Relaxed structures from a DFT study of the hcp Ru(0001) / MnP-type PtSi(010) junction

They can include metastable forms and reference structures, such as a clean host or a free molecule. Learned potentials proposed many of the starting structures, and made any amorphous part.

The stack (Pt43Ru80Si43), relaxed in r2SCAN under constraints:
166
Lattice="5.5125 0 0 0 18.295 0 0 0 36" pbc="T T F"
Ru 0 1.533 6.5
Ru 2.756 1.533 6.5
Ru 1.378 3.82 6.5
Ru 4.134 3.82 6.5
Ru 0 6.106 6.5
Ru 2.756 6.106 6.5
Ru 1.378 8.393 6.5
Ru 4.134 8.393 6.5
Ru 0 10.68 6.5
Ru 2.756 10.68 6.5
Ru 1.378 12.967 6.5
Ru 4.134 12.967 6.5
Ru 0 15.254 6.5
Ru 2.756 15.254 6.5
Ru 1.378 17.541 6.5
Ru 4.134 17.541 6.5
Ru 1.378 2.279 8.634
Ru 4.134 2.279 8.634
Ru 0 4.566 8.634
Ru 2.756 4.566 8.634
Ru 1.378 6.853 8.634
Ru 4.134 6.853 8.634
Ru 0 9.139 8.634
Ru 2.756 9.139 8.634
Ru 1.378 11.426 8.634
Ru 4.134 11.426 8.634
Ru 0 13.713 8.634
Ru 2.756 13.713 8.634
Ru 1.378 16 8.634
Ru 4.134 16 8.634
Ru 0 18.287 8.634
Ru 2.756 18.287 8.634
Ru 2.761 6.107 10.738
Ru 5.51 6.113 10.747
Ru 0.001 1.53 10.751
Ru 2.742 1.521 10.75
Ru 1.38 3.819 10.766
Ru 4.129 3.819 10.751
Ru 1.387 8.399 10.773
Ru 4.145 8.397 10.758
Ru 0.001 10.69 10.767
Ru 2.762 10.697 10.76
Ru 1.371 12.983 10.779
Ru 4.136 12.976 10.774
Ru 2.749 15.262 10.793
Ru 5.51 15.256 10.799
Ru 1.377 17.529 10.759
Ru 4.124 17.541 10.786
Ru 1.378 2.296 12.879
Ru 4.114 2.277 12.859
Ru 0.01 4.558 12.865
Ru 2.747 4.569 12.87
Ru 1.402 6.832 12.868
Ru 4.132 6.851 12.893
Ru 0.02 9.141 12.901
Ru 2.796 9.165 12.88
Ru 4.124 11.448 12.916
Ru 1.391 11.452 12.9
Ru 2.756 13.736 12.947
Ru 5.492 13.729 12.941
Ru 4.15 16.011 12.924
Ru 0.007 18.284 12.889
Ru 2.712 18.271 12.937
Ru 1.342 16.002 12.976
Ru 5.451 1.55 14.908
Ru 0.009 6.153 14.916
Ru 1.509 8.347 14.943
Ru 2.757 1.523 14.989
Ru 4.136 3.802 14.953
Ru 2.754 6.124 14.96
Ru 4.192 8.346 14.987
Ru 0.054 10.672 14.986
Ru 2.739 10.723 15.008
Ru 1.389 12.991 15.011
Ru 4.094 12.989 15.022
Ru 1.324 17.582 15.022
Ru 4.115 17.631 15.021
Ru 2.747 15.286 15.062
Ru 1.328 3.81 15.168
Ru 5.484 15.242 15.29
Si 2.851 4.337 16.842
Si 5.337 4.614 16.875
Si 0.548 9.26 16.884
Si 4.347 11.104 16.934
Si 1.177 2.245 16.98
Si 4.075 16.35 17.031
Si 1.642 14.798 17.086
Pt 2.903 9.109 17.206
Pt 2.444 0.235 17.449
Pt 5.133 0.467 17.367
Pt 5.273 7.023 17.5
Pt 2.51 12.464 17.541
Pt 5.304 13.284 17.518
Pt 2.524 6.479 17.712
Si 3.618 1.607 19.029
Pt 5.431 3.283 18.996
Pt 2.54 16.082 19.013
Si 0.776 17.794 19.149
Si 0.795 5.646 19.187
Pt 5.327 9.522 19.191
Si 0.774 11.828 19.156
Si 3.547 13.821 19.186
Pt 2.66 3.951 19.282
Si 3.558 7.881 19.274
Pt 5.296 15.54 19.262
Pt 2.548 10.253 19.592
Pt 2.58 0.277 20.883
Si 1.566 2.599 20.91
Si 4.365 4.681 20.869
Si 1.58 14.879 20.938
Si 4.314 16.908 20.946
Pt 5.336 0.96 20.97
Pt 2.57 6.396 21.004
Pt 5.317 7.051 20.98
Si 1.503 8.725 20.998
Si 4.382 10.881 21.009
Pt 5.348 13.165 21.001
Pt 2.588 12.6 21.11
Si 3.548 1.647 22.714
Pt 5.285 3.36 22.729
Pt 2.53 3.979 22.737
Pt 2.544 16.255 22.733
Si 0.802 5.689 22.77
Si 3.546 7.76 22.771
Pt 5.288 9.443 22.788
Pt 2.533 10.114 22.77
Si 0.791 11.807 22.791
Si 3.556 13.933 22.823
Pt 5.309 15.568 22.779
Si 0.797 17.916 22.758
Pt 2.593 0.305 24.557
Pt 5.349 0.989 24.557
Si 1.573 2.665 24.557
Si 4.33 4.728 24.557
Pt 2.593 6.403 24.557
Pt 5.349 7.088 24.557
Si 1.573 8.763 24.557
Si 4.33 10.826 24.557
Pt 2.593 12.502 24.557
Pt 5.349 13.186 24.557
Si 1.573 14.862 24.557
Si 4.33 16.924 24.557
Si 3.547 1.679 26.355
Pt 5.284 3.354 26.355
Pt 2.528 4.039 26.355
Si 0.791 5.714 26.355
Si 3.547 7.777 26.355
Pt 5.284 9.453 26.355
Pt 2.528 10.137 26.355
Si 0.791 11.812 26.355
Si 3.547 13.875 26.355
Pt 5.284 15.551 26.355
Pt 2.528 16.235 26.355
Si 0.791 17.911 26.355
Pt 2.593 0.305 28.153
Pt 5.349 0.989 28.153
Si 1.573 2.665 28.153
Si 4.33 4.728 28.153
Pt 2.593 6.403 28.153
Pt 5.349 7.088 28.153
Si 1.573 8.763 28.153
Si 4.33 10.826 28.153
Pt 2.593 12.502 28.153
Pt 5.349 13.186 28.153
Si 1.573 14.862 28.153
Si 4.33 16.924 28.153

The stack (Pt43Ru80Si43), relaxed in r2SCAN under constraints:
166
Lattice="5.5125 0 0 0 18.295 0 0 0 36" pbc="T T F"
Ru 0 1.533 6.5
Ru 2.756 1.533 6.5
Ru 1.378 3.82 6.5
Ru 4.134 3.82 6.5
Ru 0 6.106 6.5
Ru 2.756 6.106 6.5
Ru 1.378 8.393 6.5
Ru 4.134 8.393 6.5
Ru 0 10.68 6.5
Ru 2.756 10.68 6.5
Ru 1.378 12.967 6.5
Ru 4.134 12.967 6.5
Ru 0 15.254 6.5
Ru 2.756 15.254 6.5
Ru 1.378 17.541 6.5
Ru 4.134 17.541 6.5
Ru 1.378 2.279 8.634
Ru 4.134 2.279 8.634
Ru 0 4.566 8.634
Ru 2.756 4.566 8.634
Ru 1.378 6.853 8.634
Ru 4.134 6.853 8.634
Ru 0 9.139 8.634
Ru 2.756 9.139 8.634
Ru 1.378 11.426 8.634
Ru 4.134 11.426 8.634
Ru 0 13.713 8.634
Ru 2.756 13.713 8.634
Ru 1.378 16 8.634
Ru 4.134 16 8.634
Ru 0 18.287 8.634
Ru 2.756 18.287 8.634
Ru 2.753 6.105 10.741
Ru 5.504 6.105 10.736
Ru 2.759 1.531 10.759
Ru 5.501 1.521 10.759
Ru 1.372 3.816 10.755
Ru 4.129 3.811 10.775
Ru 1.378 8.405 10.755
Ru 4.134 8.404 10.76
Ru 0.004 10.696 10.773
Ru 2.761 10.692 10.759
Ru 1.384 12.973 10.778
Ru 4.13 12.981 10.786
Ru 0 15.266 10.787
Ru 2.754 15.253 10.789
Ru 1.372 17.539 10.789
Ru 4.132 17.53 10.763
Ru 1.36 6.853 12.844
Ru 1.356 2.279 12.877
Ru 4.143 2.294 12.903
Ru 2.755 4.549 12.88
Ru 5.492 4.559 12.869
Ru 4.118 6.851 12.853
Ru 2.779 9.161 12.894
Ru 5.504 9.161 12.876
Ru 1.385 11.426 12.943
Ru 4.155 11.439 12.906
Ru 0.013 13.74 12.929
Ru 2.736 13.729 12.933
Ru 1.417 16.009 12.935
Ru 2.769 18.291 12.896
Ru 5.481 18.264 12.936
Ru 4.101 15.995 12.974
Ru 2.713 1.547 14.934
Ru 2.7 6.112 14.891
Ru 5.499 6.107 14.885
Ru 1.382 8.363 14.948
Ru 0.025 1.504 15.018
Ru 1.357 3.803 14.981
Ru 2.793 10.707 14.953
Ru 1.31 12.945 15.011
Ru 4.183 12.966 14.979
Ru 1.394 17.611 15.028
Ru 4.078 17.56 15.015
Ru 4.149 8.362 15.073
Ru 0.01 10.726 15.053
Ru 0 15.29 15.053
Ru 4.136 3.805 15.231
Ru 2.768 15.226 15.242
Si 4.143 2.136 16.989
Si 2.579 4.386 16.983
Si 0.129 4.489 17.017
Si 2.829 8.573 16.971
Si 0.002 8.992 16.954
Si 1.473 16.269 17.049
Si 4.516 14.629 17.081
Pt 1.195 6.767 17.214
Pt 3.97 6.365 17.262
Pt 2.551 0.35 17.384
Pt 1.795 10.593 17.376
Pt 5.298 12.351 17.446
Pt 2.635 13.19 17.361
Pt 5.354 18.29 17.401
Si 3.561 11.44 18.883
Pt 2.772 2.944 19
Pt 5.429 15.843 19.034
Si 0.971 1.229 19.09
Si 0.924 13.534 19.119
Si 3.671 17.518 19.105
Pt 2.667 15.27 19.214
Pt 0.022 3.484 19.291
Si 3.843 5.235 19.316
Pt 5.409 9.834 19.292
Si 0.942 7.501 19.398
Pt 2.764 9.048 19.491
Si 1.764 4.303 20.84
Pt 2.71 12.79 20.847
Pt 2.716 0.595 20.944
Si 4.454 14.506 20.881
Si 4.494 2.196 20.979
Pt 2.741 6.655 21.049
Si 4.527 8.317 20.954
Si 1.673 10.528 20.973
Pt 5.456 12.209 21.03
Si 1.713 16.548 20.955
Pt 5.472 18.168 20.961
Pt 5.503 5.948 21.062
Si 0.944 1.264 22.742
Pt 2.693 2.96 22.689
Pt 5.428 9.737 22.739
Si 3.682 11.455 22.705
Pt 2.68 15.166 22.749
Pt 5.431 15.826 22.731
Si 3.693 17.512 22.741
Pt 5.459 3.593 22.81
Si 3.697 5.262 22.788
Si 0.953 7.392 22.792
Pt 2.677 9.096 22.768
Si 0.945 13.503 22.77
Pt 2.737 0.586 24.545
Si 4.474 2.262 24.545
Si 1.718 4.325 24.545
Pt 5.493 6 24.545
Pt 2.737 6.685 24.545
Si 4.474 8.36 24.545
Si 1.718 10.423 24.545
Pt 5.493 12.099 24.545
Pt 2.737 12.783 24.545
Si 4.474 14.459 24.545
Si 1.718 16.521 24.545
Pt 5.493 18.197 24.545
Si 0.935 1.276 26.343
Pt 2.672 2.951 26.343
Pt 5.428 3.636 26.343
Si 3.691 5.311 26.343
Si 0.935 7.374 26.343
Pt 2.672 9.05 26.343
Pt 5.428 9.734 26.343
Si 3.691 11.41 26.343
Si 0.935 13.472 26.343
Pt 2.672 15.148 26.343
Pt 5.428 15.832 26.343
Si 3.691 17.508 26.343
Pt 2.737 0.586 28.14
Si 4.474 2.262 28.14
Si 1.718 4.325 28.14
Pt 5.493 6 28.14
Pt 2.737 6.685 28.14
Si 4.474 8.36 28.14
Si 1.718 10.423 28.14
Pt 5.493 12.099 28.14
Pt 2.737 12.783 28.14
Si 4.474 14.459 28.14
Si 1.718 16.521 28.14
Pt 5.493 18.197 28.14

The stack (Pt42Ru80Si42), relaxed in r2SCAN under constraints:
164
Lattice="5.5125 0 0 0 18.295 0 0 0 36" pbc="T T F"
Ru 0 1.533 6.5
Ru 2.756 1.533 6.5
Ru 1.378 3.82 6.5
Ru 4.134 3.82 6.5
Ru 0 6.106 6.5
Ru 2.756 6.106 6.5
Ru 1.378 8.393 6.5
Ru 4.134 8.393 6.5
Ru 0 10.68 6.5
Ru 2.756 10.68 6.5
Ru 1.378 12.967 6.5
Ru 4.134 12.967 6.5
Ru 0 15.254 6.5
Ru 2.756 15.254 6.5
Ru 1.378 17.541 6.5
Ru 4.134 17.541 6.5
Ru 1.378 2.279 8.634
Ru 4.134 2.279 8.634
Ru 0 4.566 8.634
Ru 2.756 4.566 8.634
Ru 1.378 6.853 8.634
Ru 4.134 6.853 8.634
Ru 0 9.139 8.634
Ru 2.756 9.139 8.634
Ru 1.378 11.426 8.634
Ru 4.134 11.426 8.634
Ru 0 13.713 8.634
Ru 2.756 13.713 8.634
Ru 1.378 16 8.634
Ru 4.134 16 8.634
Ru 0 18.287 8.634
Ru 2.756 18.287 8.634
Ru 2.745 1.535 10.769
Ru 5.497 1.537 10.768
Ru 1.385 3.816 10.76
Ru 4.129 3.825 10.767
Ru 0.007 6.115 10.774
Ru 2.759 6.113 10.766
Ru 1.386 8.403 10.789
Ru 4.142 8.39 10.776
Ru 0.004 10.674 10.756
Ru 2.76 10.679 10.779
Ru 1.372 12.963 10.768
Ru 4.141 12.975 10.755
Ru 2.75 15.257 10.767
Ru 5.5 15.252 10.775
Ru 1.361 17.548 10.756
Ru 4.122 17.533 10.763
Ru 2.731 0 12.892
Ru 5.458 0.008 12.897
Ru 1.349 2.264 12.911
Ru 4.117 2.296 12.88
Ru 0.026 4.563 12.861
Ru 2.747 4.568 12.918
Ru 1.407 6.888 12.921
Ru 4.138 6.855 12.907
Ru 2.805 9.135 12.931
Ru 1.375 11.409 12.906
Ru 4.169 11.439 12.88
Ru 0.029 13.734 12.918
Ru 2.748 13.724 12.89
Ru 1.346 16.01 12.877
Ru 4.112 15.976 12.928
Ru 0.006 9.131 12.95
Ru 1.383 3.826 14.949
Ru 4.121 12.977 14.939
Ru 4.065 17.544 14.943
Ru 1.329 17.593 14.921
Ru 5.393 1.505 15.039
Ru 4.164 3.879 14.999
Ru 0.074 6.077 14.956
Ru 2.719 6.084 14.987
Ru 2.834 10.727 14.97
Ru 5.497 10.692 14.981
Ru 1.457 12.926 15.031
Ru 2.655 15.26 15.008
Ru 2.705 1.552 15.066
Ru 1.404 8.418 15.104
Ru 4.19 8.353 15.116
Ru 0.002 15.265 15.124
Si 0.203 13.56 16.906
Si 1.215 1.068 16.962
Si 3.044 3.183 16.957
Si 3.159 9.371 17.019
Si 3.973 15.705 16.953
Si 0.471 7.392 17.057
Pt 4.232 5.592 17.302
Pt 1.454 11.205 17.313
Pt 4.197 11.675 17.345
Pt 1.473 5.093 17.353
Pt 1.942 16.967 17.408
Pt 4.709 18.064 17.455
Pt 1.676 2.547 18.907
Si 5.348 4.276 18.944
Pt 4.338 8.06 18.931
Pt 1.579 8.727 18.95
Pt 4.452 14.22 18.907
Si 2.805 0.251 18.966
Si 2.571 6.405 18.958
Si 5.314 10.377 18.952
Si 2.583 12.506 18.959
Si 0.065 16.489 18.986
Pt 4.45 2.05 19.121
Pt 1.724 14.742 19.176
Si 0.711 1.266 20.749
Si 0.62 7.364 20.738
Si 3.38 9.415 20.732
Si 3.397 3.354 20.782
Pt 1.642 5.007 20.782
Pt 4.399 5.685 20.776
Pt 1.638 11.086 20.795
Pt 4.395 11.769 20.778
Si 0.642 13.414 20.793
Si 3.475 15.515 20.754
Pt 1.755 17.227 20.806
Pt 4.512 17.85 20.778
Pt 4.363 8.062 22.546
Si 2.67 0.287 22.584
Pt 4.393 1.965 22.57
Pt 1.631 2.638 22.56
Si 5.389 4.316 22.556
Si 2.627 6.375 22.561
Pt 1.608 8.712 22.553
Si 5.381 10.401 22.562
Si 2.634 12.463 22.56
Pt 4.386 14.142 22.559
Pt 1.636 14.814 22.581
Si 5.422 16.498 22.578
Si 0.662 1.26 24.358
Si 3.418 3.323 24.358
Pt 1.681 4.998 24.358
Pt 4.437 5.683 24.358
Si 0.662 7.358 24.358
Si 3.418 9.421 24.358
Pt 1.681 11.097 24.358
Pt 4.437 11.781 24.358
Si 0.662 13.456 24.358
Si 3.418 15.519 24.358
Pt 1.681 17.195 24.358
Pt 4.437 17.879 24.358
Si 2.635 0.273 26.156
Pt 4.372 1.949 26.156
Pt 1.616 2.633 26.156
Si 5.392 4.309 26.156
Si 2.635 6.372 26.156
Pt 4.372 8.047 26.156
Pt 1.616 8.732 26.156
Si 5.392 10.407 26.156
Si 2.635 12.47 26.156
Pt 4.372 14.146 26.156
Pt 1.616 14.83 26.156
Si 5.392 16.506 26.156
Si 0.662 1.26 27.954
Si 3.418 3.323 27.954
Pt 1.681 4.998 27.954
Pt 4.437 5.683 27.954
Si 0.662 7.358 27.954
Si 3.418 9.421 27.954
Pt 1.681 11.097 27.954
Pt 4.437 11.781 27.954
Si 0.662 13.456 27.954
Si 3.418 15.519 27.954
Pt 1.681 17.195 27.954
Pt 4.437 17.879 27.954

The stack (Pt44Ru80Si44), relaxed in r2SCAN under constraints:
168
Lattice="5.5125 0 0 0 18.295 0 0 0 36" pbc="T T F"
Ru 0 1.533 6.5
Ru 2.756 1.533 6.5
Ru 1.378 3.82 6.5
Ru 4.134 3.82 6.5
Ru 0 6.106 6.5
Ru 2.756 6.106 6.5
Ru 1.378 8.393 6.5
Ru 4.134 8.393 6.5
Ru 0 10.68 6.5
Ru 2.756 10.68 6.5
Ru 1.378 12.967 6.5
Ru 4.134 12.967 6.5
Ru 0 15.254 6.5
Ru 2.756 15.254 6.5
Ru 1.378 17.541 6.5
Ru 4.134 17.541 6.5
Ru 1.378 2.279 8.634
Ru 4.134 2.279 8.634
Ru 0 4.566 8.634
Ru 2.756 4.566 8.634
Ru 1.378 6.853 8.634
Ru 4.134 6.853 8.634
Ru 0 9.139 8.634
Ru 2.756 9.139 8.634
Ru 1.378 11.426 8.634
Ru 4.134 11.426 8.634
Ru 0 13.713 8.634
Ru 2.756 13.713 8.634
Ru 1.378 16 8.634
Ru 4.134 16 8.634
Ru 0 18.287 8.634
Ru 2.756 18.287 8.634
Ru 2.762 1.528 10.748
Ru 5.509 1.533 10.751
Ru 1.379 3.816 10.77
Ru 4.146 3.815 10.766
Ru 2.76 6.112 10.752
Ru 5.506 6.106 10.755
Ru 1.379 8.402 10.752
Ru 4.132 8.404 10.761
Ru 2.75 10.679 10.781
Ru 5.511 10.69 10.769
Ru 1.384 12.965 10.762
Ru 4.124 12.968 10.76
Ru 0 15.258 10.776
Ru 2.754 15.264 10.756
Ru 1.374 17.54 10.773
Ru 4.135 17.537 10.774
Ru 1.403 2.265 12.876
Ru 4.133 2.279 12.903
Ru 0.007 4.557 12.905
Ru 2.782 4.58 12.862
Ru 1.351 6.875 12.867
Ru 4.126 6.874 12.883
Ru 2.746 9.137 12.923
Ru 0.005 9.153 12.884
Ru 1.391 11.437 12.924
Ru 4.108 11.434 12.917
Ru 0.002 13.696 12.885
Ru 2.744 13.73 12.895
Ru 1.376 16.023 12.918
Ru 4.135 16.007 12.925
Ru 2.757 18.286 12.897
Ru 5.507 18.284 12.921
Ru 0.012 1.626 14.945
Ru 2.723 6.132 14.925
Ru 5.504 6.127 14.927
Ru 2.751 1.584 14.975
Ru 1.536 3.801 14.973
Ru 4.154 3.809 15.049
Ru 1.325 8.37 14.997
Ru 4.152 8.427 15.002
Ru 5.505 10.672 14.986
Ru 1.409 12.975 14.985
Ru 4.084 12.98 14.961
Ru 2.732 15.23 15.005
Ru 2.74 10.666 15.139
Ru 0.036 15.192 15.061
Ru 4.118 17.546 15.168
Ru 1.348 17.568 15.182
Si 2.737 0.043 16.903
Si 5.409 0.222 16.895
Si 0.378 4.579 16.874
Si 3.966 6.878 16.909
Si 4.284 15.87 16.918
Si 1.424 11.373 17.047
Si 4.018 11.489 17.007
Si 1.19 16.066 17.046
Pt 2.829 4.772 17.266
Pt 5.479 13.392 17.275
Pt 0.734 6.825 17.424
Pt 2.715 8.808 17.441
Pt 5.442 9.557 17.526
Pt 5.131 2.514 17.653
Pt 2.398 2.152 17.8
Pt 2.654 14.378 17.76
Pt 5.426 17.183 18.892
Si 1.287 8.058 19.298
Pt 2.748 11.951 19.256
Si 0.726 1.36 19.416
Si 3.5 3.569 19.354
Pt 5.324 5.045 19.423
Si 3.695 9.693 19.409
Si 0.927 13.712 19.438
Si 3.53 15.788 19.475
Pt 2.614 18.072 19.482
Pt 5.495 11.485 19.558
Pt 2.59 6.003 19.7
Si 4.375 0.476 21.005
Si 1.507 4.537 21.147
Si 4.478 6.633 21.05
Pt 5.429 8.975 21.053
Si 1.692 10.71 21.139
Pt 5.366 15.119 21.054
Pt 2.595 2.215 21.191
Si 4.378 12.754 21.205
Si 1.579 16.76 21.156
Pt 5.347 2.818 21.267
Pt 2.618 14.406 21.308
Pt 2.678 8.351 21.352
Si 0.82 7.618 22.941
Si 0.814 13.736 22.947
Pt 5.33 17.472 22.867
Si 0.826 1.496 23.004
Si 3.568 3.572 22.96
Pt 5.314 5.275 22.969
Pt 2.562 5.888 22.97
Si 3.635 9.73 23.039
Pt 5.367 11.369 23.009
Pt 2.599 12.046 22.983
Si 3.609 15.809 23.005
Pt 2.572 18.118 23.009
Si 4.369 0.532 24.766
Pt 2.632 2.207 24.766
Pt 5.389 2.892 24.766
Si 1.613 4.567 24.766
Si 4.369 6.63 24.766
Pt 2.632 8.306 24.766
Pt 5.389 8.99 24.766
Si 1.613 10.666 24.766
Si 4.369 12.728 24.766
Pt 2.632 14.404 24.766
Pt 5.389 15.088 24.766
Si 1.613 16.764 24.766
Si 0.83 1.518 26.564
Si 3.587 3.581 26.564
Pt 5.324 5.257 26.564
Pt 2.567 5.941 26.564
Si 0.83 7.617 26.564
Si 3.587 9.679 26.564
Pt 5.324 11.355 26.564
Pt 2.567 12.039 26.564
Si 0.83 13.715 26.564
Si 3.587 15.778 26.564
Pt 5.324 17.453 26.564
Pt 2.567 18.137 26.564
Si 4.369 0.532 28.362
Pt 2.632 2.207 28.362
Pt 5.389 2.892 28.362
Si 1.613 4.567 28.362
Si 4.369 6.63 28.362
Pt 2.632 8.306 28.362
Pt 5.389 8.99 28.362
Si 1.613 10.666 28.362
Si 4.369 12.728 28.362
Pt 2.632 14.404 28.362
Pt 5.389 15.088 28.362
Si 1.613 16.764 28.362

The stack (Pt42Ru80Si42), relaxed in r2SCAN under constraints:
164
Lattice="5.5125 0 0 0 18.295 0 0 0 36" pbc="T T F"
Ru 0 1.533 6.5
Ru 2.756 1.533 6.5
Ru 1.378 3.82 6.5
Ru 4.134 3.82 6.5
Ru 0 6.106 6.5
Ru 2.756 6.106 6.5
Ru 1.378 8.393 6.5
Ru 4.134 8.393 6.5
Ru 0 10.68 6.5
Ru 2.756 10.68 6.5
Ru 1.378 12.967 6.5
Ru 4.134 12.967 6.5
Ru 0 15.254 6.5
Ru 2.756 15.254 6.5
Ru 1.378 17.541 6.5
Ru 4.134 17.541 6.5
Ru 1.378 2.279 8.634
Ru 4.134 2.279 8.634
Ru 0 4.566 8.634
Ru 2.756 4.566 8.634
Ru 1.378 6.853 8.634
Ru 4.134 6.853 8.634
Ru 0 9.139 8.634
Ru 2.756 9.139 8.634
Ru 1.378 11.426 8.634
Ru 4.134 11.426 8.634
Ru 0 13.713 8.634
Ru 2.756 13.713 8.634
Ru 1.378 16 8.634
Ru 4.134 16 8.634
Ru 0 18.287 8.634
Ru 2.756 18.287 8.634
Ru 0.005 1.528 10.75
Ru 2.752 6.113 10.744
Ru 2.762 1.533 10.756
Ru 1.384 3.823 10.759
Ru 4.128 3.822 10.754
Ru 0.003 6.121 10.758
Ru 1.375 8.405 10.769
Ru 4.131 8.409 10.783
Ru 2.751 10.684 10.782
Ru 5.507 10.694 10.797
Ru 1.37 12.964 10.788
Ru 4.131 12.962 10.76
Ru 2.757 15.261 10.77
Ru 5.51 15.25 10.764
Ru 1.37 17.542 10.768
Ru 4.141 17.538 10.778
Ru 5.492 4.572 12.83
Ru 1.392 2.28 12.883
Ru 4.159 2.289 12.873
Ru 2.775 4.589 12.89
Ru 1.399 6.859 12.905
Ru 4.107 6.852 12.879
Ru 0.008 9.176 12.931
Ru 2.73 9.164 12.927
Ru 1.391 11.427 12.949
Ru 2.763 13.725 12.886
Ru 5.48 13.704 12.926
Ru 1.354 16.011 12.907
Ru 4.155 16.006 12.909
Ru 0.011 18.288 12.93
Ru 2.758 18.284 12.892
Ru 4.109 11.422 12.971
Ru 2.783 1.569 14.926
Ru 5.498 6.152 14.898
Ru 0.038 1.569 14.975
Ru 4.123 3.826 15.043
Ru 1.395 3.858 14.956
Ru 2.754 6.185 14.997
Ru 1.303 8.357 14.994
Ru 4.16 8.366 14.964
Ru 1.407 13.021 14.99
Ru 4.064 12.981 14.991
Ru 2.717 15.278 14.958
Ru 1.416 17.553 15.007
Ru 5.477 10.703 15.144
Ru 0.037 15.221 15.074
Ru 4.095 17.537 15.063
Ru 2.768 10.645 15.157
Si 0.074 4.689 16.766
Si 2.546 3.409 16.888
Si 5.384 18.258 16.887
Si 1.594 11.638 17.024
Si 4.133 15.895 16.956
Si 4.468 9.614 17.075
Pt 2.664 7.947 17.292
Pt 5.395 13.417 17.324
Pt 1.97 0.944 17.379
Pt 5.404 7.243 17.37
Pt 2.614 14.02 17.376
Pt 4.583 2.291 17.455
Si 3.592 6.45 18.866
Si 0.959 8.622 18.922
Pt 2.7 10.357 18.943
Si 3.671 0.512 19.008
Si 0.939 2.463 19.027
Pt 5.456 10.953 18.954
Si 3.683 12.647 18.951
Si 0.894 14.801 18.952
Pt 5.389 17.039 19.032
Pt 2.682 16.443 19.065
Pt 2.705 4.167 19.188
Pt 5.469 4.866 19.164
Pt 2.723 7.937 20.728
Si 4.459 9.627 20.743
Si 1.696 11.654 20.743
Si 4.437 3.462 20.823
Si 1.7 5.643 20.769
Pt 5.469 7.322 20.816
Pt 5.463 13.339 20.763
Pt 2.698 13.973 20.824
Si 4.411 15.674 20.763
Si 1.657 17.755 20.776
Pt 5.418 1.142 20.865
Pt 2.663 1.782 20.918
Si 3.652 0.401 22.627
Si 0.893 2.549 22.609
Pt 2.651 4.235 22.583
Pt 5.409 4.887 22.577
Si 3.673 6.591 22.559
Si 0.928 8.632 22.585
Pt 2.66 10.305 22.564
Pt 5.416 10.973 22.573
Si 3.678 12.645 22.59
Si 0.904 14.696 22.567
Pt 2.651 16.376 22.581
Pt 5.411 17.04 22.589
Pt 5.463 1.149 24.376
Pt 2.707 1.834 24.376
Si 4.444 3.509 24.376
Si 1.688 5.572 24.376
Pt 5.463 7.248 24.376
Pt 2.707 7.932 24.376
Si 4.444 9.608 24.376
Si 1.688 11.67 24.376
Pt 5.463 13.346 24.376
Pt 2.707 14.03 24.376
Si 4.444 15.706 24.376
Si 1.688 17.769 24.376
Si 3.662 0.46 26.174
Si 0.905 2.523 26.174
Pt 2.642 4.198 26.174
Pt 5.399 4.883 26.174
Si 3.662 6.558 26.174
Si 0.905 8.621 26.174
Pt 2.642 10.297 26.174
Pt 5.399 10.981 26.174
Si 3.662 12.657 26.174
Si 0.905 14.719 26.174
Pt 2.642 16.395 26.174
Pt 5.399 17.079 26.174
Pt 5.463 1.149 27.971
Pt 2.707 1.834 27.971
Si 4.444 3.509 27.971
Si 1.688 5.572 27.971
Pt 5.463 7.248 27.971
Pt 2.707 7.932 27.971
Si 4.444 9.608 27.971
Si 1.688 11.67 27.971
Pt 5.463 13.346 27.971
Pt 2.707 14.03 27.971
Si 4.444 15.706 27.971
Si 1.688 17.769 27.971
